Relaxed crystal structures

ZnGa2GeP4 (P-42m), relaxed in r2SCAN:
{"group": "P-42m", "cell": {"a": 5.444, "c": 5.415}, "sites": [["Zn", "1a", 0, 0, 0], ["Ge", "1d", 0.5, 0.5, 0], ["Ga", "2f", 0.5, 0, 0.5], ["P", "4n", 0.2485, 0.2485, 0.2474]]}

ZnGa6GeP8 (P-42m), relaxed in r2SCAN:
{"group": "P-42m", "cell": {"a": 5.452, "c": 10.85}, "sites": [["Zn", "1a", 0, 0, 0], ["Ge", "1d", 0.5, 0.5, 0], ["Ga", "4m", 0, 0.5, 0.2489], ["Ga", "1c", 0, 0, 0.5], ["Ga", "1b", 0.5, 0.5, 0.5], ["P", "4n", 0.2505, 0.2505, 0.1233], ["P", "4n", 0.2481, 0.2481, 0.6256]]}

BeGa2SnP4 (I-42m), relaxed in r2SCAN:
{"group": "I-42m", "cell": {"a": 5.428, "c": 10.889}, "sites": [["Be", "2a", 0, 0, 0], ["Sn", "2b", 0, 0, 0.5], ["Ga", "4d", 0, 0.5, 0.25], ["P", "8i", 0.2243, 0.2243, 0.1243]]}

BeGa2SnP4 (P-42m), relaxed in r2SCAN:
{"group": "P-42m", "cell": {"a": 5.436, "c": 5.454}, "sites": [["Be", "1a", 0, 0, 0], ["Sn", "1d", 0.5, 0.5, 0], ["Ga", "2f", 0.5, 0, 0.5], ["P", "4n", 0.2275, 0.2275, 0.2486]]}

ZnGa2GeP4 (I-42m), relaxed in r2SCAN:
{"group": "I-42m", "cell": {"a": 5.45, "c": 21.608}, "sites": [["Zn", "4e", 0, 0, 0.1271], ["Ge", "4e", 0, 0, 0.3764], ["Ga", "4c", 0, 0.5, 0], ["Ga", "4d", 0, 0.5, 0.25], ["P", "8i", 0.2547, 0.2547, 0.1871], ["P", "8i", 0.247, 0.247, 0.9368]]}

BeZnGa4SnGeP8 (P-42m), relaxed in r2SCAN:
{"group": "P-42m", "cell": {"a": 5.442, "c": 10.836}, "sites": [["Zn", "1a", 0, 0, 0], ["Ge", "1d", 0.5, 0.5, 0], ["Ga", "4m", 0, 0.5, 0.2498], ["Be", "1c", 0, 0, 0.5], ["Sn", "1b", 0.5, 0.5, 0.5], ["P", "4n", 0.2519, 0.2519, 0.1239], ["P", "4n", 0.224, 0.224, 0.6243]]}

BeZnGa4SnGeP8 (P-421m), relaxed in r2SCAN:
{"group": "P-42_1m", "cell": {"a": 5.442, "c": 21.677}, "sites": [["Ga", "2a", 0, 0, 0], ["Ga", "2b", 0, 0, 0.5], ["Ga", "4d", 0, 0, 0.2497], ["Zn", "2c", 0, 0.5, 0.1246], ["Ge", "2c", 0, 0.5, 0.8751], ["Be", "2c", 0, 0.5, 0.375], ["Sn", "2c", 0, 0.5, 0.6255], ["P", "4e", 0.2518, 0.7518, 0.1867], ["P", "4e", 0.2248, 0.7248, 0.437], ["P", "4e", 0.2762, 0.7762, 0.6874], ["P", "4e", 0.2475, 0.7475, 0.9372]]}

BeZnGa4SnGeP8 (Pmn21), relaxed in r2SCAN:
{"group": "Pmn2_1", "cell": {"a": 7.668, "b": 13.258, "c": 6.325}, "sites": [["Zn", "2a", 0, 0.9183, 0], ["Ge", "2a", 0, 0.0846, 0.4976], ["Be", "2a", 0, 0.4161, -0.0022], ["Sn", "2a", 0, 0.5823, 0.4996], ["Ga", "4b", 0.2463, 0.1663, -0.0022], ["Ga", "4b", 0.254, 0.6671, -0.0011], ["P", "2a", 0, 0.9176, 0.3735], ["P", "2a", 0, 0.0826, 0.8677], ["P", "2a", 0, 0.4096, 0.3452], ["P", "2a", 0, 0.5763, 0.8975], ["P", "4b", 0.2502, 0.1653, 0.3729], ["P", "4b", 0.273, 0.6662, 0.3733]]}
